Relaxed structures: Pm-3m YPt3(110) on F-43m ZnSe(110)

1 cell of YPt3(110) on 1 of ZnSe(110), with [001] along [1-10]; the film is strained by −2.4% and −2.4% in the plane and +2.5% along its normal. The learned potential PET-MAD placed the film on the substrate, for up to three pairs of terminations. DFT then relaxed up to 6 Å on each side of the interface, with the rest of the substrate held and the rest of the film rigid, and the same atoms of each slab alone.

The interface (12 Pt, 10 Se, 4 Y and 10 Zn atoms), relaxed in r2SCAN+rVV10:
36
Lattice="3.9914 0 0 0 5.6447 0 0 0 44.8" pbc="T T F"
Se 3.988 4.357 7.261
Zn 1.991 3.236 7.894
Zn 0.001 5.633 9.33
Se 1.995 1.408 9.431
Zn 1.997 2.833 11.43
Se 0.001 4.252 11.386
Zn 0 0 13.4
Se 1.996 1.411 13.4
Zn 1.996 2.822 15.395
Se 0 4.234 15.395
Zn 0 0 17.391
Se 1.996 1.411 17.391
Zn 1.996 2.822 19.387
Se 0 4.234 19.387
Se 1.991 1.376 21.362
Zn 3.99 5.629 21.403
Zn 1.96 2.8 23.32
Se 3.99 4.213 23.399
Se 2.825 1.587 25.34
Zn 3.922 4.488 25.877
Pt 1.885 0.119 27.012
Pt 1.914 3.081 26.999
Y 3.92 1.593 28.488
Pt 3.949 4.405 28.551
Pt 1.952 0.165 29.972
Pt 1.952 2.991 29.989
Pt 3.931 1.57 31.434
Y 3.942 4.397 31.503
Pt 1.938 0.152 32.953
Pt 1.936 2.988 32.951
Y 3.932 1.572 34.399
Pt 3.933 4.396 34.506
Pt 1.936 0.132 36.014
Pt 1.936 3.008 36.013
Pt 3.935 1.569 37.194
Y 3.927 4.395 37.445

The strained slab of Pm-3m YPt3(110) alone (12 Pt and 4 Y atoms), relaxed in r2SCAN+rVV10:
16
Lattice="3.9914 0 0 0 5.6447 0 0 0 24" pbc="T T F"
Pt 1.99 2.886 6.856
Pt 1.99 5.626 6.857
Y 3.986 1.433 8.151
Pt 3.986 4.255 8.285
Pt 1.99 0.025 9.715
Pt 1.99 2.841 9.715
Pt 3.986 1.432 11.149
Y 3.986 4.255 11.199
Pt 1.991 0.014 12.645
Pt 1.99 2.849 12.644
Y 3.985 1.434 14.091
Pt 3.986 4.258 14.199
Pt 1.989 2.87 15.706
Pt 1.989 5.639 15.706
Pt 3.988 1.431 16.887
Y 3.98 4.257 17.137

The interface (12 Pt, 10 Se, 4 Y and 10 Zn atoms), relaxed in r2SCAN+rVV10:
36
Lattice="3.9914 0 0 0 5.6447 0 0 0 44.8" pbc="T T F"
Se 3.988 4.357 6.99
Zn 1.991 3.236 7.623
Zn 0.001 5.633 9.059
Se 1.995 1.408 9.16
Se 0.001 4.252 11.115
Zn 1.997 2.833 11.159
Zn 0 0 13.128
Se 1.996 1.411 13.128
Zn 1.996 2.822 15.124
Se 0 4.234 15.124
Zn 0 0 17.12
Se 1.996 1.411 17.12
Zn 1.996 2.822 19.115
Se 0 4.234 19.115
Zn 0.002 0.023 21.091
Se 1.998 1.416 21.115
Zn 2 2.808 23.135
Se 0.004 4.221 23.062
Se 2.002 1.44 25.183
Zn 0.006 5.138 25.318
Pt 2.002 3.669 26.364
Y 0.007 1.811 27.501
Pt 0.007 4.708 27.84
Pt 2.003 0.466 29.201
Pt 2.003 3.27 29.173
Pt 0.007 1.855 30.602
Y 0.007 4.68 30.735
Pt 2.003 0.441 32.157
Pt 2.003 3.264 32.157
Y 0.006 1.845 33.593
Pt 0.007 4.658 33.692
Pt 2.002 0.42 35.12
Pt 2.002 3.3 35.142
Pt 0.009 1.938 36.456
Y 0.004 4.692 36.798
Pt 2.006 0.883 37.827

The strained slab of Pm-3m YPt3(110) alone (12 Pt and 4 Y atoms), relaxed in r2SCAN+rVV10:
16
Lattice="3.9914 0 0 0 5.6447 0 0 0 25.6" pbc="T T F"
Pt 2.008 3.659 7.181
Y 0.012 1.854 8.178
Pt 0.012 4.766 8.539
Pt 2.008 0.497 9.835
Pt 2.007 3.268 9.844
Pt 0.012 1.839 11.255
Y 0.012 4.674 11.38
Pt 2.008 0.44 12.798
Pt 2.008 3.262 12.798
Y 0.011 1.844 14.234
Pt 0.012 4.657 14.334
Pt 2.007 0.418 15.762
Pt 2.007 3.299 15.783
Pt 0.013 1.937 17.097
Y 0.009 4.69 17.439
Pt 2.011 0.882 18.469

The interface (12 Pt, 10 Se, 4 Y and 10 Zn atoms), relaxed in r2SCAN+rVV10:
36
Lattice="3.9914 0 0 0 5.6447 0 0 0 44.8" pbc="T T F"
Se 3.988 4.357 7.26
Zn 1.991 3.236 7.893
Zn 0.001 5.633 9.329
Se 1.995 1.408 9.43
Zn 1.997 2.833 11.428
Se 0.001 4.252 11.385
Zn 0 0 13.398
Se 1.996 1.411 13.398
Zn 1.996 2.822 15.394
Se 0 4.234 15.394
Zn 0 0 17.39
Se 1.996 1.411 17.39
Zn 1.996 2.822 19.385
Se 0 4.234 19.385
Se 1.994 1.365 21.321
Zn 3.99 5.603 21.446
Zn 1.994 2.908 23.17
Se 3.989 4.229 23.492
Se 1.992 1.254 25.022
Zn 3.986 5.53 25.784
Y 1.988 2.879 27.306
Pt 1.989 0.004 27.394
Pt 3.985 1.463 28.783
Pt 3.985 4.257 28.785
Y 1.989 0.044 30.312
Pt 1.989 2.87 30.259
Pt 3.984 1.469 31.782
Pt 3.984 4.276 31.783
Pt 1.989 0.047 33.239
Y 1.988 2.867 33.247
Pt 3.984 1.448 34.701
Pt 3.986 4.287 34.702
Pt 1.992 2.87 36.178
Y 1.988 0.047 36.253
Pt 3.985 1.502 37.551
Pt 3.987 4.239 37.55

The strained slab of Pm-3m YPt3(110) alone (12 Pt and 4 Y atoms), relaxed in r2SCAN+rVV10:
16
Lattice="3.9914 0 0 0 5.6447 0 0 0 24" pbc="T T F"
Y 1.987 2.865 6.894
Pt 1.988 0.042 7.152
Pt 3.983 1.479 8.307
Pt 3.983 4.25 8.307
Pt 1.987 2.864 9.811
Y 1.988 0.042 9.915
Pt 3.983 1.463 11.35
Pt 3.983 4.265 11.351
Pt 1.988 0.042 12.822
Y 1.988 2.863 12.831
Pt 3.984 1.444 14.284
Pt 3.985 4.282 14.285
Y 1.988 0.042 15.836
Pt 1.991 2.865 15.761
Pt 3.984 1.498 17.134
Pt 3.986 4.234 17.133
